Relaxed surfaces of Cu3TiO4 (P2/m)

Miller indices refer to the conventional cell with roughly a = 5.5 Å, b = 3.0 Å, c = 6.0 Å, beta = 108.8°. A slab's termination, or an adsorbate's site, needn't be the most stable one. Unless it was free, the lattice is the bulk crystal's, which may come from another functional.

A (11-1) slab with O added as an adsorbate (36 Cu, 49 O and 12 Ti atoms, net moment 4 μB), relaxed in r2SCAN+U with the first 32 atoms held:
97
Lattice="11.8304 0 0 -0.004 12.4463 0 0 0 20.9906" pbc="T T F"
O 9.337 1.572 6.191
O 3.367 1.819 6.2
O 3.366 4.831 6.227
O 9.241 4.801 6.233
O 9.335 7.796 6.191
O 3.365 8.041 6.2
O 9.24 11.024 6.233
O 3.363 11.054 6.228
Cu 2.203 0.183 6.655
Cu 8.182 3.18 6.682
Cu 2.201 6.407 6.655
Cu 8.18 9.402 6.68
Ti 8.366 0.125 6.798
Cu 5.137 1.73 6.784
Cu 11.032 1.772 6.836
Ti 2.44 3.321 6.785
Cu 11.017 4.758 6.807
Ti 8.362 6.349 6.799
Cu 5.134 7.95 6.782
Cu 11.03 7.996 6.836
Ti 2.437 9.544 6.785
Cu 11.014 10.98 6.809
Cu 5.058 5.008 6.886
Cu 5.055 11.233 6.886
O 6.953 1.692 7.146
O 6.95 7.913 7.142
O 0.995 4.787 7.154
O 0.992 11.011 7.156
O 0.98 1.86 7.266
O 6.83 5.058 7.331
O 0.977 8.084 7.268
O 6.828 11.281 7.331
O 8.732 0.011 8.632
O 2.667 3.296 8.649
O 8.693 6.258 8.629
O 2.666 9.435 8.646
O 2.682 0.406 8.874
O 8.482 3.421 8.866
O 2.61 6.467 8.887
O 8.418 9.632 8.886
Cu 4.463 0.455 9.147
Cu 4.398 9.434 9.093
Cu 7.391 1.85 9.235
Cu 4.359 3.365 9.211
Cu 10.287 3.399 9.197
Cu 1.444 4.89 9.204
Ti 7.317 4.972 9.231
Cu 10.389 6.29 9.209
Cu 4.398 6.54 9.214
Cu 7.332 8.051 9.243
Cu 10.195 9.467 9.225
Cu 1.461 11.127 9.172
Ti 7.334 11.207 9.239
Cu 10.385 0.237 9.329
Ti 1.385 1.793 9.29
Ti 1.409 7.987 9.263
O 0.134 9.328 9.501
O 6.233 0.32 9.58
O 0.238 3.373 9.573
O 6.189 6.501 9.581
O 0.283 0.305 9.831
O 6.016 3.618 9.817
O 0.255 6.408 9.813
O 5.972 9.889 9.8
O 1.93 2.051 11.106
O 1.821 10.956 11.063
O 7.761 4.936 11.201
O 1.845 8.011 11.192
O 7.783 1.961 11.318
O 7.721 8.178 11.299
O 7.715 11.148 11.271
Cu 9.603 1.847 11.617
Cu 3.675 1.993 11.646
Ti 6.334 3.438 11.64
Cu 9.536 4.834 11.565
Cu 3.639 7.992 11.586
Cu 9.537 8.087 11.624
Ti 6.23 9.722 11.623
Cu 9.55 11.079 11.591
Ti 0.422 6.353 11.715
Cu 0.591 9.538 11.694
Cu 6.508 0.359 11.765
Cu 0.645 3.384 11.813
Cu 6.554 6.602 11.784
Ti 0.598 0.146 11.893
O 1.885 5.162 11.88
Cu 3.689 5.077 11.994
O 11.352 1.704 12.147
O 11.29 11.09 12.145
Cu 3.349 11.561 12.102
O 5.403 1.937 12.217
O 11.231 4.882 12.166
O 11.299 7.926 12.166
O 5.355 8.18 12.168
O 5.222 11.189 12.179
O 5.489 4.968 12.297
O 1.998 0.047 12.997

A (11-1) slab with O added as an adsorbate (36 Cu, 49 O and 12 Ti atoms, net moment 2 μB), relaxed in r2SCAN+U with the first 32 atoms held:
97
Lattice="11.8304 0 0 -0.004 12.4463 0 0 0 20.9906" pbc="T T F"
O 9.337 1.572 6.191
O 3.367 1.819 6.2
O 3.366 4.831 6.227
O 9.241 4.801 6.233
O 9.335 7.796 6.191
O 3.365 8.041 6.2
O 9.24 11.024 6.233
O 3.363 11.054 6.228
Cu 2.203 0.183 6.655
Cu 8.182 3.18 6.682
Cu 2.201 6.407 6.655
Cu 8.18 9.402 6.68
Ti 8.366 0.125 6.798
Cu 5.137 1.73 6.784
Cu 11.032 1.772 6.836
Ti 2.44 3.321 6.785
Cu 11.017 4.758 6.807
Ti 8.362 6.349 6.799
Cu 5.134 7.95 6.782
Cu 11.03 7.996 6.836
Ti 2.437 9.544 6.785
Cu 11.014 10.98 6.809
Cu 5.058 5.008 6.886
Cu 5.055 11.233 6.886
O 6.953 1.692 7.146
O 6.95 7.913 7.142
O 0.995 4.787 7.154
O 0.992 11.011 7.156
O 0.98 1.86 7.266
O 6.83 5.058 7.331
O 0.977 8.084 7.268
O 6.828 11.281 7.331
O 8.717 0.023 8.63
O 2.719 3.148 8.6
O 8.645 6.257 8.633
O 2.669 9.505 8.656
O 2.641 0.301 8.855
O 8.468 3.42 8.876
O 2.575 6.525 8.885
O 8.46 9.626 8.875
Cu 4.413 0.331 9.207
Cu 7.359 1.834 9.221
Cu 4.372 3.311 9.212
Cu 10.273 3.356 9.185
Cu 1.432 4.909 9.202
Ti 7.293 4.964 9.23
Cu 4.37 6.536 9.228
Cu 10.293 6.506 9.223
Cu 7.331 8.061 9.226
Cu 4.352 9.63 9.237
Cu 10.25 9.589 9.233
Cu 1.423 11.166 9.231
Ti 7.34 11.202 9.243
Cu 10.381 0.196 9.299
Ti 1.345 1.769 9.255
Ti 1.422 8.058 9.256
O 0.241 3.35 9.487
O 0.214 9.531 9.513
O 6.206 0.283 9.577
O 6.171 6.513 9.579
O 0.271 0.282 9.743
O 6.018 3.608 9.809
O 0.13 6.693 9.784
O 6.028 9.844 9.803
O 1.905 1.948 11.113
O 7.738 4.939 11.23
O 1.839 8.03 11.207
O 1.894 11.115 11.165
O 7.797 11.172 11.217
O 7.759 1.942 11.288
O 1.818 5.036 11.302
O 7.741 8.182 11.328
Cu 9.585 1.909 11.541
Cu 9.626 11.128 11.528
Cu 3.657 1.888 11.622
Ti 6.299 3.427 11.636
Cu 9.532 4.933 11.591
Ti 0.375 6.49 11.62
Cu 3.635 8.063 11.585
Ti 6.307 9.642 11.631
Cu 0.623 3.416 11.718
Cu 3.618 5.003 11.654
Cu 9.542 8.113 11.668
Cu 0.612 9.654 11.738
Cu 3.653 11.157 11.657
Cu 6.563 0.342 11.771
Cu 6.524 6.566 11.768
Ti 0.692 0.269 12.034
O 11.311 1.863 12.059
O 11.262 4.988 12.128
O 5.393 1.907 12.185
O 5.376 4.935 12.211
O 11.298 7.996 12.205
O 5.358 8.143 12.167
O 5.422 11.168 12.218
O 11.302 11.158 12.175
O 1.658 0.296 13.37

A (11-1) slab with O2H added as an adsorbate (36 Cu, 1 H, 50 O and 12 Ti atoms, net moment 1 μB), relaxed in r2SCAN+U with the first 32 atoms held:
99
Lattice="11.8304 0 0 -0.004 12.4463 0 0 0 20.9906" pbc="T T F"
O 9.337 1.572 6.191
O 3.367 1.819 6.2
O 3.366 4.831 6.227
O 9.241 4.801 6.233
O 9.335 7.796 6.191
O 3.365 8.041 6.2
O 9.24 11.024 6.233
O 3.363 11.054 6.228
Cu 2.203 0.183 6.655
Cu 8.182 3.18 6.682
Cu 2.201 6.407 6.655
Cu 8.18 9.402 6.68
Ti 8.366 0.125 6.798
Cu 5.137 1.73 6.784
Cu 11.032 1.772 6.836
Ti 2.44 3.321 6.785
Cu 11.017 4.758 6.807
Ti 8.362 6.349 6.799
Cu 5.134 7.95 6.782
Cu 11.03 7.996 6.836
Ti 2.437 9.544 6.785
Cu 11.014 10.98 6.809
Cu 5.058 5.008 6.886
Cu 5.055 11.233 6.886
O 6.953 1.692 7.146
O 6.95 7.913 7.142
O 0.995 4.787 7.154
O 0.992 11.011 7.156
O 0.98 1.86 7.266
O 6.83 5.058 7.331
O 0.977 8.084 7.268
O 6.828 11.281 7.331
O 8.649 0.045 8.634
O 2.752 3.146 8.607
O 8.696 6.258 8.631
O 2.712 9.403 8.608
O 2.573 0.279 8.896
O 8.449 3.411 8.877
O 2.576 6.52 8.892
O 8.46 9.645 8.884
Cu 4.367 0.277 9.229
Cu 10.303 0.272 9.225
Ti 1.44 1.838 9.226
Cu 7.308 1.846 9.214
Cu 10.254 3.351 9.194
Cu 1.354 4.94 9.192
Ti 7.353 4.984 9.244
Cu 4.367 6.5 9.223
Cu 7.336 8.063 9.223
Cu 4.355 9.608 9.232
Cu 10.269 9.625 9.2
Cu 1.416 11.151 9.212
Ti 7.305 11.195 9.23
Cu 10.325 6.518 9.323
Ti 1.354 8.026 9.265
Cu 4.294 3.659 9.35
O 0.223 3.313 9.49
O 0.237 9.621 9.529
O 6.165 0.288 9.579
O 6.172 6.505 9.579
O 0.142 0.468 9.79
O 6.023 3.628 9.806
O 6.015 9.844 9.815
O 0.164 6.724 9.912
O 1.821 4.934 11.141
O 1.892 8.212 11.148
O 1.846 1.846 11.202
O 7.766 4.948 11.23
O 7.74 11.174 11.234
O 7.738 1.97 11.32
O 7.729 8.187 11.31
O 1.827 11.327 11.376
Ti 0.384 0.295 11.622
Cu 3.635 1.865 11.596
Cu 9.549 1.925 11.642
Ti 6.315 3.441 11.624
Cu 9.57 4.933 11.563
Cu 3.604 4.977 11.629
Cu 9.541 8.164 11.639
Cu 3.664 8.257 11.583
Ti 6.296 9.679 11.64
Cu 9.535 11.157 11.593
Cu 0.608 3.455 11.706
Cu 0.623 9.691 11.75
Cu 3.629 11.259 11.7
Cu 6.529 0.364 11.769
Cu 6.522 6.599 11.766
Ti 0.506 6.553 11.896
O 11.288 5.02 12.13
O 11.311 1.835 12.186
O 5.358 1.946 12.169
O 5.391 4.961 12.212
O 11.295 8.066 12.201
O 5.366 8.179 12.237
O 5.394 11.197 12.236
O 11.258 11.247 12.158
O 1.633 6.572 13.445
O 2.892 5.879 13.456
H 3.495 6.565 13.784

A (11-1) slab with O2H added as an adsorbate (36 Cu, 1 H, 50 O and 12 Ti atoms, net moment 1 μB), relaxed in r2SCAN+U with the first 32 atoms held:
99
Lattice="11.8304 0 0 -0.004 12.4463 0 0 0 20.9906" pbc="T T F"
O 9.337 1.572 6.191
O 3.367 1.819 6.2
O 3.366 4.831 6.227
O 9.241 4.801 6.233
O 9.335 7.796 6.191
O 3.365 8.041 6.2
O 9.24 11.024 6.233
O 3.363 11.054 6.228
Cu 2.203 0.183 6.655
Cu 8.182 3.18 6.682
Cu 2.201 6.407 6.655
Cu 8.18 9.402 6.68
Ti 8.366 0.125 6.798
Cu 5.137 1.73 6.784
Cu 11.032 1.772 6.836
Ti 2.44 3.321 6.785
Cu 11.017 4.758 6.807
Ti 8.362 6.349 6.799
Cu 5.134 7.95 6.782
Cu 11.03 7.996 6.836
Ti 2.437 9.544 6.785
Cu 11.014 10.98 6.809
Cu 5.058 5.008 6.886
Cu 5.055 11.233 6.886
O 6.953 1.692 7.146
O 6.95 7.913 7.142
O 0.995 4.787 7.154
O 0.992 11.011 7.156
O 0.98 1.86 7.266
O 6.83 5.058 7.331
O 0.977 8.084 7.268
O 6.828 11.281 7.331
O 8.703 0.025 8.627
O 2.714 3.175 8.609
O 8.647 6.265 8.634
O 2.73 9.394 8.617
O 2.586 0.314 8.9
O 8.461 3.426 8.88
O 2.573 6.507 8.897
O 8.456 9.631 8.886
Cu 4.383 0.313 9.198
Cu 7.339 1.84 9.215
Cu 10.27 3.396 9.189
Cu 1.419 4.928 9.213
Ti 7.306 4.973 9.23
Cu 4.37 6.513 9.229
Cu 10.3 6.486 9.227
Ti 1.43 8.063 9.234
Cu 7.328 8.064 9.225
Cu 10.257 9.583 9.205
Cu 1.376 11.167 9.205
Ti 7.339 11.207 9.238
Cu 10.324 0.308 9.333
Ti 1.363 1.802 9.256
Cu 4.345 3.357 9.271
Cu 4.348 9.671 9.288
O 0.236 3.391 9.518
O 0.225 9.54 9.504
O 6.18 0.285 9.571
O 6.17 6.516 9.583
O 6.012 3.627 9.815
O 0.134 6.697 9.795
O 6.035 9.845 9.806
O 0.177 0.473 9.905
O 1.88 2.002 11.151
O 7.744 4.944 11.237
O 1.842 8.057 11.207
O 1.823 11.16 11.156
O 7.754 11.182 11.232
O 7.731 1.959 11.288
O 7.738 8.189 11.34
O 1.825 5.084 11.357
Cu 9.536 1.943 11.605
Cu 3.655 1.995 11.63
Ti 6.306 3.454 11.635
Cu 9.54 4.942 11.596
Ti 0.382 6.529 11.625
Cu 3.634 8.121 11.597
Ti 6.307 9.652 11.631
Cu 3.614 11.105 11.63
Cu 9.555 11.177 11.585
Cu 0.613 3.47 11.741
Cu 3.626 5.009 11.689
Cu 9.546 8.142 11.663
Cu 0.605 9.687 11.72
Cu 6.533 0.355 11.759
Cu 6.523 6.584 11.775
Ti 0.483 0.332 11.877
O 5.393 1.946 12.222
O 11.276 1.859 12.174
O 5.386 4.96 12.237
O 11.265 5.026 12.161
O 11.31 8.055 12.201
O 5.354 8.158 12.19
O 5.391 11.16 12.228
O 11.272 11.266 12.171
O 3.032 0.339 13.1
O 1.63 0.365 13.435
H 3.452 0.346 13.975

A (11-1) slab with O2H added as an adsorbate (36 Cu, 1 H, 50 O and 12 Ti atoms, net moment 1 μB), relaxed in r2SCAN+U with the first 32 atoms held:
99
Lattice="11.8304 0 0 -0.004 12.4463 0 0 0 20.9906" pbc="T T F"
O 9.337 1.572 6.191
O 3.367 1.819 6.2
O 3.366 4.831 6.227
O 9.241 4.801 6.233
O 9.335 7.796 6.191
O 3.365 8.041 6.2
O 9.24 11.024 6.233
O 3.363 11.054 6.228
Cu 2.203 0.183 6.655
Cu 8.182 3.18 6.682
Cu 2.201 6.407 6.655
Cu 8.18 9.402 6.68
Ti 8.366 0.125 6.798
Cu 5.137 1.73 6.784
Cu 11.032 1.772 6.836
Ti 2.44 3.321 6.785
Cu 11.017 4.758 6.807
Ti 8.362 6.349 6.799
Cu 5.134 7.95 6.782
Cu 11.03 7.996 6.836
Ti 2.437 9.544 6.785
Cu 11.014 10.98 6.809
Cu 5.058 5.008 6.886
Cu 5.055 11.233 6.886
O 6.953 1.692 7.146
O 6.95 7.913 7.142
O 0.995 4.787 7.154
O 0.992 11.011 7.156
O 0.98 1.86 7.266
O 6.83 5.058 7.331
O 0.977 8.084 7.268
O 6.828 11.281 7.331
O 8.703 0.024 8.628
O 8.693 6.261 8.631
O 2.735 9.355 8.611
O 2.663 3.278 8.653
O 2.586 0.341 8.91
O 8.468 3.421 8.878
O 2.609 6.478 8.908
O 8.453 9.631 8.874
Cu 4.382 0.313 9.206
Cu 7.338 1.842 9.215
Cu 10.278 3.422 9.222
Cu 1.422 4.927 9.198
Ti 7.327 4.975 9.231
Cu 10.38 6.36 9.226
Cu 4.404 6.519 9.214
Ti 1.435 8.02 9.247
Cu 7.343 8.061 9.218
Cu 10.249 9.544 9.193
Cu 1.361 11.137 9.186
Ti 7.342 11.205 9.236
Cu 10.332 0.289 9.318
Ti 1.371 1.808 9.291
Cu 4.332 3.386 9.254
Cu 4.329 9.708 9.313
O 0.208 9.472 9.489
O 6.178 0.281 9.572
O 0.242 3.424 9.591
O 6.196 6.522 9.585
O 5.997 3.65 9.817
O 0.245 6.495 9.825
O 6.035 9.838 9.802
O 0.169 0.505 9.914
O 1.818 11.13 11.114
O 1.879 2.018 11.182
O 7.749 4.947 11.213
O 1.872 8.099 11.173
O 7.759 11.173 11.226
O 7.722 1.961 11.277
O 7.771 8.192 11.339
Cu 9.523 1.924 11.623
Ti 6.301 3.452 11.637
Cu 9.528 4.887 11.578
Cu 3.658 8.103 11.588
Ti 6.327 9.651 11.623
Cu 3.613 11.137 11.577
Cu 9.563 11.137 11.568
Cu 3.658 2.044 11.657
Ti 0.433 6.431 11.719
Cu 9.586 8.127 11.655
Cu 0.619 9.647 11.701
Cu 6.518 0.363 11.754
Cu 0.622 3.456 11.805
Cu 6.57 6.586 11.788
Ti 0.469 0.305 11.881
O 1.886 5.229 11.88
Cu 3.683 5.091 11.999
O 11.281 11.213 12.144
O 11.256 1.802 12.21
O 5.392 1.958 12.242
O 11.231 4.963 12.163
O 11.351 8.018 12.191
O 5.38 8.154 12.181
O 5.385 11.154 12.209
O 5.478 4.98 12.32
O 3.027 0.22 13.092
O 1.625 0.275 13.425
H 3.442 0.132 13.964

A (11-1) slab with O2H added as an adsorbate (36 Cu, 1 H, 50 O and 12 Ti atoms, net moment 1 μB), relaxed in r2SCAN+U with the first 32 atoms held:
99
Lattice="11.8304 0 0 -0.004 12.4463 0 0 0 20.9906" pbc="T T F"
O 9.337 1.572 6.191
O 3.367 1.819 6.2
O 3.366 4.831 6.227
O 9.241 4.801 6.233
O 9.335 7.796 6.191
O 3.365 8.041 6.2
O 9.24 11.024 6.233
O 3.363 11.054 6.228
Cu 2.203 0.183 6.655
Cu 8.182 3.18 6.682
Cu 2.201 6.407 6.655
Cu 8.18 9.402 6.68
Ti 8.366 0.125 6.798
Cu 5.137 1.73 6.784
Cu 11.032 1.772 6.836
Ti 2.44 3.321 6.785
Cu 11.017 4.758 6.807
Ti 8.362 6.349 6.799
Cu 5.134 7.95 6.782
Cu 11.03 7.996 6.836
Ti 2.437 9.544 6.785
Cu 11.014 10.98 6.809
Cu 5.058 5.008 6.886
Cu 5.055 11.233 6.886
O 6.953 1.692 7.146
O 6.95 7.913 7.142
O 0.995 4.787 7.154
O 0.992 11.011 7.156
O 0.98 1.86 7.266
O 6.83 5.058 7.331
O 0.977 8.084 7.268
O 6.828 11.281 7.331
O 8.709 0.022 8.627
O 2.667 3.279 8.648
O 8.697 6.258 8.629
O 2.734 9.355 8.611
O 2.585 0.342 8.905
O 8.474 3.424 8.875
O 2.61 6.474 8.904
O 8.466 9.633 8.871
Cu 4.384 0.326 9.217
Cu 7.349 1.846 9.219
Cu 4.347 3.399 9.218
Cu 10.283 3.431 9.212
Cu 1.426 4.923 9.191
Ti 7.317 4.977 9.228
Cu 10.383 6.364 9.22
Cu 4.405 6.524 9.216
Ti 1.446 8.024 9.247
Cu 7.356 8.062 9.223
Cu 10.261 9.543 9.191
Cu 4.367 9.622 9.248
Cu 1.37 11.153 9.205
Ti 7.334 11.205 9.233
Cu 10.333 0.298 9.331
Ti 1.37 1.795 9.31
O 0.221 9.474 9.49
O 6.188 0.291 9.572
O 0.243 3.432 9.579
O 6.2 6.522 9.577
O 6.004 3.643 9.818
O 0.248 6.495 9.818
O 6.043 9.838 9.794
O 0.159 0.517 9.953
O 1.826 11.165 11.138
O 1.909 2.04 11.161
O 7.757 4.957 11.209
O 1.88 8.087 11.177
O 7.752 11.168 11.23
O 7.744 1.977 11.293
O 7.774 8.182 11.319
Cu 9.56 11.113 11.545
Cu 3.665 2.005 11.643
Cu 9.555 1.98 11.619
Ti 6.311 3.438 11.639
Cu 9.535 4.892 11.574
Cu 3.672 8.075 11.58
Cu 9.586 8.129 11.635
Ti 6.31 9.667 11.622
Cu 3.612 11.164 11.568
Ti 0.442 6.441 11.709
Cu 0.639 9.645 11.695
Cu 6.521 0.358 11.757
Cu 0.651 3.481 11.803
Cu 6.579 6.585 11.784
O 1.889 5.212 11.863
Ti 0.467 0.29 11.953
Cu 3.691 5.095 11.987
O 11.282 11.168 12.092
O 5.389 1.942 12.215
O 11.295 1.886 12.199
O 11.234 4.985 12.166
O 11.349 8.019 12.172
O 5.395 8.147 12.177
O 5.363 11.164 12.183
O 5.485 4.973 12.309
O 1.752 0.411 13.351
O 0.556 0.272 14.168
H 0.347 1.197 14.383

A (11-1) slab (36 Cu, 48 O and 12 Ti atoms), relaxed in r2SCAN+U with the first 32 atoms held:
96
Lattice="11.8304 0 0 -0.004 12.4463 0 0 0 20.9906" pbc="T T F"
O 9.337 1.572 6.191
O 3.367 1.819 6.2
O 3.366 4.831 6.227
O 9.241 4.801 6.233
O 9.335 7.796 6.191
O 3.365 8.041 6.2
O 9.24 11.024 6.233
O 3.363 11.054 6.228
Cu 2.203 0.183 6.655
Cu 8.182 3.18 6.682
Cu 2.201 6.407 6.655
Cu 8.18 9.402 6.68
Ti 8.366 0.125 6.798
Cu 5.137 1.73 6.784
Cu 11.032 1.772 6.836
Ti 2.44 3.321 6.785
Cu 11.017 4.758 6.807
Ti 8.362 6.349 6.799
Cu 5.134 7.95 6.782
Cu 11.03 7.996 6.836
Ti 2.437 9.544 6.785
Cu 11.014 10.98 6.809
Cu 5.058 5.008 6.886
Cu 5.055 11.233 6.886
O 6.953 1.692 7.146
O 6.95 7.913 7.142
O 0.995 4.787 7.154
O 0.992 11.011 7.156
O 0.98 1.86 7.266
O 6.83 5.058 7.331
O 0.977 8.084 7.268
O 6.828 11.281 7.331
O 8.657 0.034 8.63
O 2.699 3.238 8.647
O 8.684 6.26 8.631
O 2.731 9.367 8.616
O 2.578 0.321 8.91
O 8.49 3.416 8.891
O 2.596 6.49 8.913
O 8.48 9.642 8.884
Cu 4.383 0.321 9.232
Cu 10.304 0.278 9.227
Cu 7.354 1.842 9.232
Cu 4.385 3.365 9.192
Cu 10.3 3.412 9.232
Cu 1.409 4.951 9.2
Ti 7.33 4.97 9.24
Cu 10.356 6.412 9.234
Cu 4.4 6.527 9.223
Cu 7.367 8.059 9.235
Cu 4.386 9.557 9.222
Cu 10.284 9.591 9.204
Cu 1.418 11.149 9.218
Ti 7.312 11.188 9.235
Ti 1.444 1.853 9.253
Ti 1.438 8.037 9.256
O 0.254 9.548 9.531
O 6.186 0.29 9.579
O 0.277 3.403 9.59
O 6.2 6.515 9.583
O 0.132 0.514 9.798
O 6.026 3.62 9.817
O 0.21 6.564 9.826
O 6.038 9.822 9.81
O 1.844 1.85 11.237
O 7.75 4.947 11.218
O 1.87 8.089 11.191
O 7.753 11.171 11.232
O 7.747 1.962 11.339
O 7.771 8.184 11.339
O 1.826 11.277 11.287
Ti 0.381 0.296 11.625
Cu 3.64 1.84 11.609
Ti 6.308 3.416 11.644
Cu 9.532 4.912 11.591
Cu 3.662 8.073 11.595
Ti 6.314 9.643 11.641
Cu 3.63 11.233 11.647
Cu 9.552 11.163 11.592
Cu 9.551 1.902 11.677
O 1.866 5.149 11.739
Ti 0.423 6.446 11.702
Cu 9.582 8.113 11.669
Cu 0.63 9.651 11.745
Cu 6.533 0.34 11.77
Cu 0.635 3.452 11.826
Cu 6.561 6.569 11.788
Cu 3.669 5.06 11.921
O 11.31 1.803 12.229
O 5.364 1.913 12.183
O 11.237 4.979 12.179
O 11.348 8.012 12.214
O 5.383 8.139 12.194
O 5.385 11.155 12.215
O 11.283 11.229 12.154
O 5.456 4.937 12.297
